Relaxed structures from a DFT study of In at the coincidence interface of Cu(111) with Ta-terminated trigonal Ta2N(0001)

They can include metastable forms and reference structures, such as a clean host or a free molecule. Learned potentials proposed many of the starting structures, and made any amorphous part.

A periodic cell (Cu90InN18Ta36), relaxed in r2SCAN with the first 31 atoms held:
145
Lattice="8.849 2.1896 0 -6.3207 6.5687 0 0 0 24.4581" pbc="T T T"
N 0.414 4.614 19.546
N 3.371 5.349 19.546
N 1.256 7.543 19.546
N -0.437 1.718 19.59
N 2.528 2.434 19.555
N 5.494 3.158 19.59
N -2.545 3.871 19.59
N -4.647 6.081 19.555
N -1.689 6.802 19.555
Ta 1.271 1.219 20.847
Ta 4.208 1.929 20.847
Ta -2.966 5.6 20.847
Ta 7.206 2.64 20.903
Ta -0.844 3.46 20.903
Ta 2.095 4.14 20.853
Ta 4.999 4.837 20.903
Ta 0.005 6.324 20.853
Ta 2.941 7.042 20.853
Cu 0.53 4.938 23.033
Cu 3.032 5.288 23.033
Cu -3.376 7.295 23.031
Cu 1.479 7.28 23.033
Cu 0.284 0.52 23.115
Cu 1.645 2.766 23.072
Cu 4.096 3.133 23.115
Cu -1.868 5.094 23.115
Cu -4.493 5.151 23.072
Cu -0.961 7.4 23.072
Cu -0.794 2.678 23.284
Cu 6.504 2.988 23.284
Cu 5.651 5.271 23.284
Cu 2.955 2.182 0.71
Cu 1.734 4.363 0.672
Cu 0.375 6.528 0.672
Cu -4.641 6.582 0.711
Cu -2.125 6.561 0.71
Cu 2.928 6.622 0.672
Cu 0.461 2.138 0.803
Cu 5.405 2.176 0.802
Cu 7.937 2.178 0.753
Cu -0.808 4.329 0.753
Cu -3.356 4.442 0.802
Cu 4.229 4.438 0.753
Cu 6.736 4.378 0.88
Cu 1.678 5.836 2.747
Cu -0.838 1.448 2.843
Cu 4.194 1.448 2.812
Cu 1.694 1.451 2.813
Cu 2.942 3.644 2.78
Cu 5.456 3.641 2.842
Cu -2.113 3.663 2.843
Cu 0.427 3.652 2.801
Cu -0.852 5.838 2.781
Cu 4.196 5.847 2.799
Cu -3.38 5.853 2.814
Cu 0.411 8.012 2.799
Cu 2.945 8.027 2.781
Cu 2.933 5.102 4.85
Cu 1.682 7.288 4.849
Cu 0.41 0.711 4.867
Cu -0.852 2.917 4.877
Cu 1.666 2.91 4.852
Cu 4.194 2.923 4.867
Cu 6.735 2.913 4.875
Cu -4.635 5.098 4.851
Cu -2.103 5.109 4.868
Cu 0.414 5.112 4.853
Cu 5.467 5.103 4.876
Cu -3.38 7.294 4.861
Cu -0.851 7.305 4.852
Cu 0.388 2.173 6.92
Cu 2.945 2.193 6.891
Cu 5.469 2.208 6.92
Cu 7.97 2.178 6.944
Cu 1.677 4.337 6.908
Cu -3.361 4.359 6.92
Cu -0.836 4.353 6.946
Cu 4.212 4.399 6.945
Cu 6.731 4.373 6.941
Cu -4.656 6.563 6.891
Cu -2.111 6.553 6.891
Cu 0.378 6.579 6.909
Cu 2.969 6.582 6.907
Cu 4.239 1.42 8.888
Cu 1.686 1.501 8.889
Cu -3.43 5.82 8.89
Cu -0.879 1.48 9.024
Cu -2.128 3.609 9.025
Cu 3.075 3.604 9.012
Cu 5.501 3.652 9.024
Cu -0.957 5.734 9.015
Cu 2.902 8.16 9.012
Cu 0.415 3.548 9.098
In 1.674 5.833 9.104
Cu 4.282 5.884 9.096
Cu 0.326 8.067 9.097
Cu 2.941 0.73 10.767
Cu 0.515 1.142 11.103
Cu 4.506 2.625 11.102
Cu 2.082 3.005 11.142
Cu -2.525 4.992 11.103
Cu -4.921 5.423 11.139
Cu -0.984 6.905 11.141
Cu 6.901 2.943 11.186
Cu -0.958 3.055 11.188
Cu 5.4 4.95 11.185
Cu 0.47 4.936 11.282
Cu 3.058 5.252 11.281
Cu 1.495 7.335 11.28
Ta 2.935 0.734 13.262
Ta 5.915 1.482 13.362
Ta 0.8 2.938 13.361
Ta 3.757 3.667 13.359
Ta 6.729 4.382 13.407
Ta -1.252 5.124 13.361
Ta 1.674 5.841 13.435
Ta 4.625 6.537 13.36
Ta 2.514 8.733 13.362
N 2.514 2.418 14.64
N -4.629 6.091 14.64
N -1.711 6.828 14.639
N -0.426 1.694 14.662
N 5.452 3.167 14.663
N -2.532 3.909 14.662
N 0.405 4.62 14.694
N 3.368 5.355 14.693
N 1.25 7.553 14.693
Ta 1.256 1.22 15.925
Ta 4.201 1.95 15.924
Ta 7.151 2.683 15.946
Ta -0.854 3.41 15.946
Ta 2.099 4.133 15.947
Ta 5.048 4.872 15.945
Ta -2.959 5.606 15.924
Ta -0.016 6.333 15.947
Ta 2.944 7.065 15.948
Ta 5.891 1.46 18.292
Ta 8.844 2.191 18.293
Ta 0.834 2.909 18.291
Ta 3.791 3.64 18.293
Ta 6.736 4.373 18.314
Ta -1.276 5.101 18.292
Ta 1.679 5.834 18.283
Ta 4.634 6.563 18.292
Ta -3.377 7.293 18.282

A periodic cell (Cu90InN18Ta36), relaxed in r2SCAN with the first 31 atoms held:
145
Lattice="8.849 2.1896 0 -6.3207 6.5687 0 0 0 24.4581" pbc="T T T"
N 0.414 4.614 19.546
N 3.371 5.349 19.546
N 1.256 7.543 19.546
N -0.437 1.718 19.59
N 2.528 2.434 19.555
N 5.494 3.158 19.59
N -2.545 3.871 19.59
N -4.647 6.081 19.555
N -1.689 6.802 19.555
Ta 1.271 1.219 20.847
Ta 4.208 1.929 20.847
Ta -2.966 5.6 20.847
Ta 7.206 2.64 20.903
Ta -0.844 3.46 20.903
Ta 2.095 4.14 20.853
Ta 4.999 4.837 20.903
Ta 0.005 6.324 20.853
Ta 2.941 7.042 20.853
Cu 0.53 4.938 23.033
Cu 3.032 5.288 23.033
Cu -3.376 7.295 23.031
Cu 1.479 7.28 23.033
Cu 0.284 0.52 23.115
Cu 1.645 2.766 23.072
Cu 4.096 3.133 23.115
Cu -1.868 5.094 23.115
Cu -4.493 5.151 23.072
Cu -0.961 7.4 23.072
Cu -0.794 2.678 23.284
Cu 6.504 2.988 23.284
Cu 5.651 5.271 23.284
Cu 2.963 2.172 0.711
Cu 1.742 4.354 0.672
Cu 0.382 6.518 0.675
Cu -4.637 6.573 0.71
Cu -2.119 6.553 0.714
Cu 2.933 6.612 0.674
Cu 0.467 2.128 0.798
Cu 5.413 2.165 0.806
Cu 7.941 2.167 0.753
Cu -0.802 4.322 0.751
Cu -3.352 4.436 0.801
Cu 4.236 4.429 0.753
Cu 6.741 4.371 0.876
Cu -0.831 1.433 2.833
Cu 1.703 1.438 2.81
Cu 4.207 1.429 2.822
Cu 0.44 3.637 2.794
Cu 2.958 3.627 2.782
Cu 5.469 3.624 2.842
Cu -2.105 3.651 2.835
Cu -3.377 5.841 2.815
Cu -0.841 5.822 2.785
Cu 1.69 5.817 2.754
Cu 4.207 5.83 2.797
Cu 0.422 7.99 2.809
Cu 2.95 8.008 2.779
Cu 0.42 0.681 4.846
Cu 1.686 2.898 4.849
Cu -0.84 2.897 4.856
Cu 4.218 2.897 4.875
Cu 6.752 2.885 4.873
Cu -4.635 5.065 4.852
Cu -2.105 5.095 4.859
Cu 0.43 5.091 4.856
Cu 2.959 5.079 4.855
Cu 5.485 5.078 4.87
Cu -3.373 7.278 4.868
Cu -0.831 7.272 4.875
Cu 1.694 7.252 4.868
Cu 0.414 2.118 6.863
Cu 7.987 2.129 6.934
Cu 2.963 2.183 6.901
Cu 5.5 2.169 6.929
Cu -3.363 4.324 6.911
Cu -0.854 4.346 6.898
Cu 6.752 4.341 6.932
Cu 1.725 4.367 6.91
Cu -4.65 6.503 6.872
Cu -2.107 6.534 6.903
Cu 4.242 4.365 6.952
Cu 0.42 6.528 6.978
Cu 2.957 6.527 6.961
Cu 1.732 1.355 8.855
Cu 4.26 1.411 8.898
Cu -3.412 5.759 8.894
Cu -0.886 1.365 9.007
Cu -2.18 3.575 9.031
Cu 3.115 3.641 9.047
Cu 5.523 3.602 9.028
Cu -0.917 5.761 9.013
Cu 2.881 8.036 9.003
In 0.488 3.56 9.114
Cu 1.71 5.868 9.096
Cu 4.213 5.859 9.079
Cu 0.362 7.966 9.096
Cu -3.341 7.266 10.767
Cu 0.543 1.16 11.103
Cu 4.55 2.599 11.122
Cu -2.53 4.976 11.12
Cu -4.92 5.429 11.131
Cu 6.933 2.93 11.195
Cu 2.169 2.978 11.22
Cu 5.369 4.933 11.177
Cu 3.02 5.27 11.215
Cu -0.96 6.886 11.153
Cu 1.515 7.301 11.213
Cu -0.991 3.066 11.257
Cu 0.508 4.968 11.287
Ta 2.925 0.751 13.258
Ta 2.507 8.738 13.349
Ta 5.911 1.487 13.367
Ta 0.796 2.948 13.38
Ta 3.757 3.684 13.358
Ta 6.713 4.384 13.416
Ta -1.25 5.132 13.367
Ta 1.68 5.856 13.421
Ta 4.622 6.548 13.355
N 2.515 2.427 14.641
N -4.634 6.099 14.635
N -1.717 6.836 14.637
N -0.431 1.695 14.66
N 5.445 3.168 14.668
N -2.538 3.917 14.663
N 0.408 4.634 14.693
N 3.366 5.365 14.693
N 1.251 7.559 14.69
Ta 1.253 1.224 15.925
Ta 4.197 1.954 15.925
Ta 7.15 2.688 15.946
Ta -0.857 3.416 15.945
Ta 2.096 4.14 15.945
Ta 5.046 4.878 15.947
Ta -2.961 5.612 15.922
Ta -0.017 6.338 15.944
Ta 2.943 7.072 15.945
Ta 5.891 1.461 18.292
Ta 8.844 2.192 18.293
Ta 0.834 2.911 18.289
Ta 3.79 3.642 18.294
Ta 6.736 4.375 18.315
Ta -1.277 5.101 18.291
Ta 1.678 5.835 18.283
Ta 4.633 6.564 18.291
Ta -3.377 7.293 18.283

A periodic cell (Cu90InN18Ta36), relaxed in r2SCAN with the first 31 atoms held:
145
Lattice="8.849 2.1896 0 -6.3207 6.5687 0 0 0 24.4581" pbc="T T T"
N 0.414 4.614 19.546
N 3.371 5.349 19.546
N 1.256 7.543 19.546
N -0.437 1.718 19.59
N 2.528 2.434 19.555
N 5.494 3.158 19.59
N -2.545 3.871 19.59
N -4.647 6.081 19.555
N -1.689 6.802 19.555
Ta 1.271 1.219 20.847
Ta 4.208 1.929 20.847
Ta -2.966 5.6 20.847
Ta 7.206 2.64 20.903
Ta -0.844 3.46 20.903
Ta 2.095 4.14 20.853
Ta 4.999 4.837 20.903
Ta 0.005 6.324 20.853
Ta 2.941 7.042 20.853
Cu 0.53 4.938 23.033
Cu 3.032 5.288 23.033
Cu -3.376 7.295 23.031
Cu 1.479 7.28 23.033
Cu 0.284 0.52 23.115
Cu 1.645 2.766 23.072
Cu 4.096 3.133 23.115
Cu -1.868 5.094 23.115
Cu -4.493 5.151 23.072
Cu -0.961 7.4 23.072
Cu -0.794 2.678 23.284
Cu 6.504 2.988 23.284
Cu 5.651 5.271 23.284
Cu 2.95 2.174 0.713
Cu 1.728 4.354 0.676
Cu 0.37 6.516 0.671
Cu -4.648 6.573 0.712
Cu -2.132 6.551 0.709
Cu 2.922 6.611 0.677
Cu 0.456 2.128 0.8
Cu 5.4 2.165 0.799
Cu 7.932 2.166 0.751
Cu -0.816 4.317 0.751
Cu -3.367 4.433 0.803
Cu 4.222 4.429 0.757
Cu 6.728 4.367 0.876
Cu -0.85 1.427 2.831
Cu 1.683 1.442 2.815
Cu 4.187 1.43 2.812
Cu -2.129 3.644 2.835
Cu 0.416 3.634 2.799
Cu 2.932 3.63 2.792
Cu 5.446 3.62 2.839
Cu -3.396 5.84 2.815
Cu -0.864 5.816 2.777
Cu 1.669 5.816 2.757
Cu 4.183 5.83 2.809
Cu 0.402 7.987 2.796
Cu 2.935 8.01 2.781
Cu 0.396 0.694 4.858
Cu -0.874 2.881 4.854
Cu 1.647 2.905 4.869
Cu 4.183 2.895 4.872
Cu 6.721 2.875 4.863
Cu -4.658 5.072 4.863
Cu -2.129 5.083 4.854
Cu 0.402 5.085 4.855
Cu 2.918 5.079 4.88
Cu 5.449 5.071 4.873
Cu -3.403 7.281 4.857
Cu -0.858 7.268 4.851
Cu 1.679 7.262 4.855
Cu 0.372 2.149 6.912
Cu 2.91 2.187 6.897
Cu 5.455 2.158 6.914
Cu 7.962 2.15 6.934
Cu -3.393 4.315 6.912
Cu -0.864 4.286 6.884
Cu 6.707 4.317 6.925
Cu -4.688 6.529 6.881
Cu -2.157 6.537 6.865
Cu 0.425 6.546 6.914
Cu 1.655 4.353 6.98
Cu 4.193 4.359 6.957
Cu 2.934 6.535 6.973
Cu 1.66 1.424 8.878
Cu 4.177 1.45 8.891
Cu -3.526 5.749 8.89
Cu -0.885 1.44 9.013
Cu -2.212 3.498 9.018
Cu 3.01 3.642 9.027
Cu 5.459 3.585 9.025
Cu 2.83 8.052 9.011
Cu 0.5 3.496 9.104
In -0.889 5.689 9.073
Cu 1.728 5.806 9.099
Cu 4.184 5.831 9.09
Cu 0.357 8.027 9.077
Cu -3.411 7.227 10.762
Cu 0.497 1.133 11.092
Cu 4.5 2.572 11.125
Cu 2.102 2.946 11.148
Cu -4.99 5.386 11.139
Cu 6.896 2.917 11.185
Cu -0.968 3.05 11.169
Cu -2.6 4.931 11.165
Cu 5.355 4.894 11.18
Cu 3.007 5.227 11.219
Cu 1.454 7.275 11.208
Cu 0.537 4.9 11.261
Cu -1.032 6.866 11.298
Ta 2.95 0.748 13.256
Ta 2.511 8.735 13.35
Ta 5.926 1.507 13.404
Ta -2.116 2.208 13.393
Ta 0.803 2.942 13.355
Ta 3.757 3.682 13.355
Ta -1.241 5.122 13.379
Ta 1.681 5.852 13.413
Ta 4.624 6.543 13.363
N 2.516 2.426 14.636
N -4.627 6.1 14.63
N -1.709 6.832 14.644
N -0.423 1.698 14.657
N 5.452 3.191 14.668
N -2.533 3.912 14.666
N 0.42 4.626 14.693
N 3.366 5.362 14.691
N 1.265 7.554 14.696
Ta 1.26 1.224 15.921
Ta 4.202 1.956 15.926
Ta 7.156 2.69 15.947
Ta -0.851 3.415 15.945
Ta 2.101 4.14 15.944
Ta 5.052 4.878 15.946
Ta -2.958 5.613 15.925
Ta -0.012 6.338 15.947
Ta 2.947 7.072 15.945
Ta 5.892 1.461 18.29
Ta 8.844 2.192 18.292
Ta 0.834 2.91 18.289
Ta 3.792 3.641 18.293
Ta 6.736 4.374 18.316
Ta -1.275 5.101 18.291
Ta 1.679 5.835 18.284
Ta 4.635 6.564 18.292
Ta -3.377 7.294 18.283

A periodic cell (Cu90InN18Ta36), relaxed in r2SCAN with the first 31 atoms held:
145
Lattice="8.849 2.1896 0 -6.3207 6.5687 0 0 0 24.4581" pbc="T T T"
N 0.414 4.614 19.546
N 3.371 5.349 19.546
N 1.256 7.543 19.546
N -0.437 1.718 19.59
N 2.528 2.434 19.555
N 5.494 3.158 19.59
N -2.545 3.871 19.59
N -4.647 6.081 19.555
N -1.689 6.802 19.555
Ta 1.271 1.219 20.847
Ta 4.208 1.929 20.847
Ta -2.966 5.6 20.847
Ta 7.206 2.64 20.903
Ta -0.844 3.46 20.903
Ta 2.095 4.14 20.853
Ta 4.999 4.837 20.903
Ta 0.005 6.324 20.853
Ta 2.941 7.042 20.853
Cu 0.53 4.938 23.033
Cu 3.032 5.288 23.033
Cu -3.376 7.295 23.031
Cu 1.479 7.28 23.033
Cu 0.284 0.52 23.115
Cu 1.645 2.766 23.072
Cu 4.096 3.133 23.115
Cu -1.868 5.094 23.115
Cu -4.493 5.151 23.072
Cu -0.961 7.4 23.072
Cu -0.794 2.678 23.284
Cu 6.504 2.988 23.284
Cu 5.651 5.271 23.284
Cu 2.96 2.176 0.709
Cu 7.94 2.17 0.75
Cu -0.804 4.322 0.748
Cu 1.739 4.357 0.67
Cu 0.379 6.521 0.671
Cu -4.638 6.576 0.708
Cu -2.122 6.556 0.709
Cu 2.932 6.616 0.671
Cu 0.465 2.13 0.797
Cu 5.409 2.169 0.801
Cu -3.353 4.439 0.8
Cu 4.233 4.433 0.752
Cu 6.739 4.372 0.875
Cu 1.687 5.824 2.745
Cu -0.833 1.436 2.832
Cu 1.7 1.444 2.808
Cu 4.202 1.436 2.813
Cu 0.435 3.641 2.791
Cu 2.952 3.634 2.78
Cu 5.463 3.63 2.839
Cu -2.109 3.654 2.833
Cu -3.378 5.848 2.811
Cu -0.847 5.826 2.775
Cu 4.203 5.838 2.797
Cu 0.418 7.998 2.797
Cu 2.95 8.016 2.775
Cu 1.677 2.907 4.848
Cu -4.634 5.082 4.85
Cu 0.424 5.099 4.841
Cu 1.694 7.269 4.848
Cu 0.419 0.697 4.851
Cu -0.847 2.902 4.853
Cu 4.208 2.905 4.869
Cu 6.746 2.894 4.867
Cu -2.105 5.1 4.852
Cu 2.947 5.088 4.851
Cu 5.475 5.085 4.868
Cu -3.376 7.288 4.861
Cu -0.836 7.284 4.852
Cu 0.401 2.146 6.88
Cu 7.987 2.149 6.929
Cu 2.945 2.194 6.896
Cu 5.488 2.179 6.917
Cu -3.359 4.334 6.903
Cu -0.839 4.341 6.896
Cu 6.744 4.348 6.928
Cu 1.691 4.36 6.916
Cu 4.221 4.372 6.946
Cu -4.65 6.536 6.882
Cu -2.106 6.548 6.878
Cu 0.423 6.546 6.922
Cu 2.966 6.547 6.931
Cu 4.233 1.434 8.888
Cu 1.687 1.453 8.876
Cu 0.446 3.539 8.919
Cu -3.404 5.776 8.87
Cu -0.895 5.763 8.921
Cu -0.867 1.427 8.999
Cu -2.116 3.591 8.997
Cu 5.503 3.624 9.011
Cu 3.018 3.657 9.016
Cu 1.726 5.841 8.964
Cu 2.893 8.057 8.988
Cu 4.232 5.857 9.057
Cu 0.372 7.979 9.054
Cu -3.371 7.223 10.753
Cu 0.514 1.011 11.065
Cu 4.458 2.681 11.086
Cu -0.964 2.89 11.149
Cu 2.084 2.866 11.139
In 0.462 4.939 11.062
Cu -2.446 4.973 11.098
Cu -4.849 5.332 11.084
Cu -1.002 7.026 11.088
Cu 6.848 2.867 11.174
Cu 5.408 4.967 11.162
Cu 3.066 5.201 11.205
Cu 1.599 7.332 11.187
Ta 2.93 0.749 13.257
Ta 5.909 1.484 13.37
Ta 0.798 2.933 13.374
Ta 3.751 3.676 13.361
Ta 6.723 4.383 13.401
Ta -1.262 5.131 13.391
Ta 1.689 5.859 13.445
Ta 4.626 6.542 13.354
Ta 2.509 8.734 13.355
N 2.513 2.425 14.643
N -4.631 6.096 14.634
N -1.716 6.836 14.645
N -0.431 1.694 14.662
N 5.448 3.169 14.66
N -2.536 3.908 14.667
N 0.411 4.624 14.707
N 3.37 5.362 14.696
N 1.249 7.56 14.696
Ta 1.254 1.223 15.923
Ta 4.198 1.952 15.927
Ta 7.151 2.686 15.947
Ta 5.048 4.875 15.946
Ta -2.962 5.611 15.925
Ta 2.945 7.07 15.948
Ta -0.856 3.412 15.952
Ta 2.098 4.136 15.953
Ta -0.016 6.337 15.952
Ta 5.89 1.461 18.292
Ta 8.844 2.191 18.293
Ta 0.834 2.91 18.291
Ta 3.791 3.642 18.294
Ta 6.736 4.374 18.315
Ta -1.276 5.101 18.292
Ta 1.678 5.835 18.284
Ta 4.634 6.564 18.292
Ta -3.377 7.293 18.283

A periodic cell (Cu90InN18Ta36), relaxed in r2SCAN with the first 31 atoms held:
145
Lattice="8.849 2.1896 0 -6.3207 6.5687 0 0 0 24.4581" pbc="T T T"
N 0.414 4.614 19.546
N 3.371 5.349 19.546
N 1.256 7.543 19.546
N -0.437 1.718 19.59
N 2.528 2.434 19.555
N 5.494 3.158 19.59
N -2.545 3.871 19.59
N -4.647 6.081 19.555
N -1.689 6.802 19.555
Ta 1.271 1.219 20.847
Ta 4.208 1.929 20.847
Ta -2.966 5.6 20.847
Ta 7.206 2.64 20.903
Ta -0.844 3.46 20.903
Ta 2.095 4.14 20.853
Ta 4.999 4.837 20.903
Ta 0.005 6.324 20.853
Ta 2.941 7.042 20.853
Cu 0.53 4.938 23.033
Cu 3.032 5.288 23.033
Cu -3.376 7.295 23.031
Cu 1.479 7.28 23.033
Cu 0.284 0.52 23.115
Cu 1.645 2.766 23.072
Cu 4.096 3.133 23.115
Cu -1.868 5.094 23.115
Cu -4.493 5.151 23.072
Cu -0.961 7.4 23.072
Cu -0.794 2.678 23.284
Cu 6.504 2.988 23.284
Cu 5.651 5.271 23.284
Cu 2.962 2.178 0.709
Cu 7.941 2.172 0.749
Cu -0.802 4.324 0.75
Cu 1.74 4.36 0.67
Cu 4.234 4.437 0.75
Cu 0.379 6.521 0.671
Cu -4.635 6.576 0.712
Cu -2.12 6.555 0.713
Cu 2.932 6.618 0.673
Cu 0.469 2.132 0.797
Cu 5.41 2.169 0.799
Cu -3.352 4.44 0.803
Cu 6.742 4.375 0.873
Cu -0.826 1.441 2.826
Cu 1.708 1.447 2.811
Cu 4.204 1.436 2.812
Cu 0.441 3.643 2.794
Cu 2.955 3.641 2.776
Cu 5.466 3.635 2.826
Cu -2.105 3.656 2.834
Cu -3.375 5.845 2.822
Cu -0.844 5.823 2.783
Cu 1.685 5.826 2.751
Cu 4.2 5.843 2.801
Cu 0.418 7.998 2.792
Cu 2.951 8.02 2.78
Cu 0.43 0.708 4.849
Cu 1.693 2.916 4.849
Cu 4.214 2.913 4.85
Cu 6.751 2.901 4.841
Cu -0.833 7.278 4.85
Cu 1.691 7.271 4.849
Cu -0.836 2.909 4.853
Cu -4.639 5.087 4.867
Cu -2.099 5.092 4.871
Cu 0.426 5.092 4.86
Cu 2.939 5.097 4.86
Cu 5.474 5.096 4.855
Cu -3.365 7.284 4.871
Cu 0.434 2.185 6.876
Cu 2.973 2.195 6.886
Cu 5.496 2.18 6.874
Cu 8 2.164 6.894
Cu -3.368 4.341 6.917
Cu -0.829 4.333 6.945
Cu 4.214 4.389 6.917
Cu 6.744 4.366 6.888
Cu -2.087 6.53 6.899
Cu 0.423 6.522 6.929
Cu -4.646 6.55 6.898
Cu 1.692 4.36 6.96
Cu 2.944 6.553 6.963
Cu 4.267 1.421 8.869
Cu -0.8 1.496 8.887
Cu 1.712 1.496 8.872
Cu 5.483 3.645 8.928
Cu -3.407 5.798 8.886
Cu 0.392 7.936 8.941
Cu -2.122 3.603 9.011
Cu 3.036 3.662 8.998
Cu -0.861 5.724 9.016
Cu 2.889 8.076 8.999
Cu 0.467 3.605 9.068
Cu 1.692 5.801 9.057
Cu 4.215 5.877 9.066
Cu -3.345 7.289 10.75
Cu 0.61 1.109 11.094
Cu 4.364 2.684 11.064
In 6.903 2.881 11.062
Cu 2.002 3.024 11.11
Cu -2.448 5.024 11.076
Cu -4.858 5.377 11.106
Cu -0.949 6.968 11.118
Cu -0.893 3.086 11.195
Cu 0.481 4.991 11.191
Cu 5.386 5.036 11.177
Cu 3.037 5.202 11.196
Cu 1.598 7.186 11.163
Ta 2.928 0.734 13.251
Ta -1.246 5.128 13.346
Ta 5.892 1.468 13.4
Ta 0.802 2.938 13.37
Ta 3.746 3.677 13.364
Ta 1.674 5.832 13.405
Ta 4.621 6.544 13.36
Ta 2.518 8.719 13.358
Ta -2.13 2.221 13.454
N 2.515 2.414 14.64
N -4.631 6.095 14.64
N -1.722 6.821 14.645
N -0.422 1.684 14.662
N 5.445 3.166 14.674
N -2.538 3.935 14.669
N 0.404 4.627 14.689
N 3.361 5.364 14.691
N 1.251 7.544 14.69
Ta 1.253 1.221 15.928
Ta 4.196 1.954 15.931
Ta -0.856 3.41 15.944
Ta 2.095 4.136 15.942
Ta 5.046 4.873 15.947
Ta -2.959 5.608 15.929
Ta -0.016 6.332 15.947
Ta 2.94 7.066 15.948
Ta 7.151 2.683 15.95
Ta 5.891 1.46 18.292
Ta 8.843 2.191 18.294
Ta 0.833 2.911 18.289
Ta 3.791 3.642 18.293
Ta 6.735 4.374 18.312
Ta -1.277 5.1 18.293
Ta 1.678 5.834 18.283
Ta 4.633 6.563 18.292
Ta -3.377 7.294 18.286

A periodic cell (Cu90InN18Ta36), relaxed in r2SCAN with the first 31 atoms held:
145
Lattice="8.849 2.1896 0 -6.3207 6.5687 0 0 0 24.4581" pbc="T T T"
N 0.414 4.614 19.546
N 3.371 5.349 19.546
N 1.256 7.543 19.546
N -0.437 1.718 19.59
N 2.528 2.434 19.555
N 5.494 3.158 19.59
N -2.545 3.871 19.59
N -4.647 6.081 19.555
N -1.689 6.802 19.555
Ta 1.271 1.219 20.847
Ta 4.208 1.929 20.847
Ta -2.966 5.6 20.847
Ta 7.206 2.64 20.903
Ta -0.844 3.46 20.903
Ta 2.095 4.14 20.853
Ta 4.999 4.837 20.903
Ta 0.005 6.324 20.853
Ta 2.941 7.042 20.853
Cu 0.53 4.938 23.033
Cu 3.032 5.288 23.033
Cu -3.376 7.295 23.031
Cu 1.479 7.28 23.033
Cu 0.284 0.52 23.115
Cu 1.645 2.766 23.072
Cu 4.096 3.133 23.115
Cu -1.868 5.094 23.115
Cu -4.493 5.151 23.072
Cu -0.961 7.4 23.072
Cu -0.794 2.678 23.284
Cu 6.504 2.988 23.284
Cu 5.651 5.271 23.284
Cu 2.955 2.182 0.712
Cu -0.807 4.327 0.749
Cu 1.735 4.366 0.671
Cu 4.229 4.441 0.75
Cu 0.374 6.526 0.671
Cu -4.642 6.581 0.717
Cu -2.127 6.559 0.711
Cu 2.927 6.624 0.675
Cu 0.463 2.138 0.802
Cu 5.404 2.172 0.798
Cu 7.937 2.176 0.753
Cu -3.357 4.444 0.8
Cu 6.738 4.377 0.874
Cu -0.835 1.447 2.834
Cu 4.191 1.442 2.811
Cu 1.695 1.455 2.822
Cu 2.944 3.65 2.777
Cu 5.455 3.639 2.826
Cu -2.113 3.66 2.831
Cu 0.434 3.655 2.796
Cu -0.855 5.831 2.778
Cu 1.675 5.841 2.752
Cu -3.386 5.851 2.822
Cu 4.192 5.853 2.798
Cu 0.408 8.007 2.797
Cu 2.94 8.029 2.793
Cu -0.837 2.922 4.85
Cu 4.195 2.917 4.848
Cu 2.92 5.117 4.848
Cu 5.463 5.102 4.85
Cu -0.85 7.281 4.845
Cu 0.411 0.721 4.875
Cu 1.678 2.927 4.862
Cu 6.738 2.909 4.851
Cu -4.654 5.097 4.873
Cu -2.114 5.097 4.864
Cu 0.413 5.115 4.859
Cu -3.383 7.29 4.875
Cu 1.673 7.293 4.871
Cu -2.084 2.203 6.87
Cu 0.412 2.197 6.915
Cu 2.947 2.199 6.9
Cu 5.474 2.157 6.859
Cu -3.386 4.352 6.916
Cu -0.834 4.362 6.93
Cu 1.663 4.39 6.948
Cu 4.169 4.411 6.878
Cu -2.108 6.53 6.893
Cu -4.667 6.561 6.912
Cu 7.975 2.188 6.95
Cu 0.41 6.557 6.959
Cu 2.924 6.576 6.975
Cu 4.226 1.372 8.892
Cu 1.689 1.498 8.904
Cu -3.418 5.815 8.891
Cu -0.787 1.494 9.019
Cu -2.086 3.692 9.006
Cu 2.924 3.689 8.987
Cu -0.85 5.752 9.01
Cu 2.873 8.094 9.028
Cu 0.448 3.619 9.076
In 5.483 3.652 9.052
Cu 1.674 5.831 9.084
Cu 4.177 5.949 9.098
Cu 0.396 7.935 9.081
Cu -3.379 7.27 10.776
Cu 0.532 1.125 11.118
Cu 2.09 2.983 11.144
Cu -2.513 4.99 11.102
Cu -4.913 5.396 11.143
Cu -0.958 6.878 11.149
Cu 4.501 2.557 11.224
Cu 6.938 2.906 11.236
Cu -0.949 3.05 11.185
Cu 0.503 4.939 11.201
Cu 3.009 5.24 11.206
Cu 1.522 7.28 11.207
Cu 5.37 4.983 11.285
Ta 2.934 0.735 13.262
Ta -1.244 5.116 13.349
Ta 5.917 1.469 13.38
Ta 0.8 2.937 13.361
Ta 3.74 3.683 13.38
Ta 6.735 4.378 13.427
Ta 1.668 5.836 13.404
Ta 4.62 6.546 13.375
Ta 2.509 8.722 13.357
N 2.511 2.415 14.641
N -4.631 6.097 14.643
N -1.713 6.82 14.638
N -0.418 1.688 14.663
N 5.448 3.165 14.661
N -2.531 3.915 14.662
N 0.407 4.622 14.69
N 3.357 5.368 14.697
N 1.257 7.542 14.692
Ta 1.256 1.22 15.925
Ta 4.201 1.951 15.925
Ta 7.15 2.683 15.946
Ta -0.855 3.41 15.945
Ta 2.098 4.135 15.944
Ta 5.049 4.872 15.945
Ta -2.957 5.607 15.925
Ta -0.016 6.332 15.944
Ta 2.943 7.065 15.948
Ta 5.891 1.459 18.291
Ta 8.844 2.191 18.294
Ta 0.834 2.911 18.29
Ta 3.791 3.64 18.292
Ta 6.736 4.374 18.314
Ta -1.276 5.1 18.293
Ta 1.678 5.834 18.284
Ta 4.634 6.562 18.292
Ta -3.376 7.293 18.284
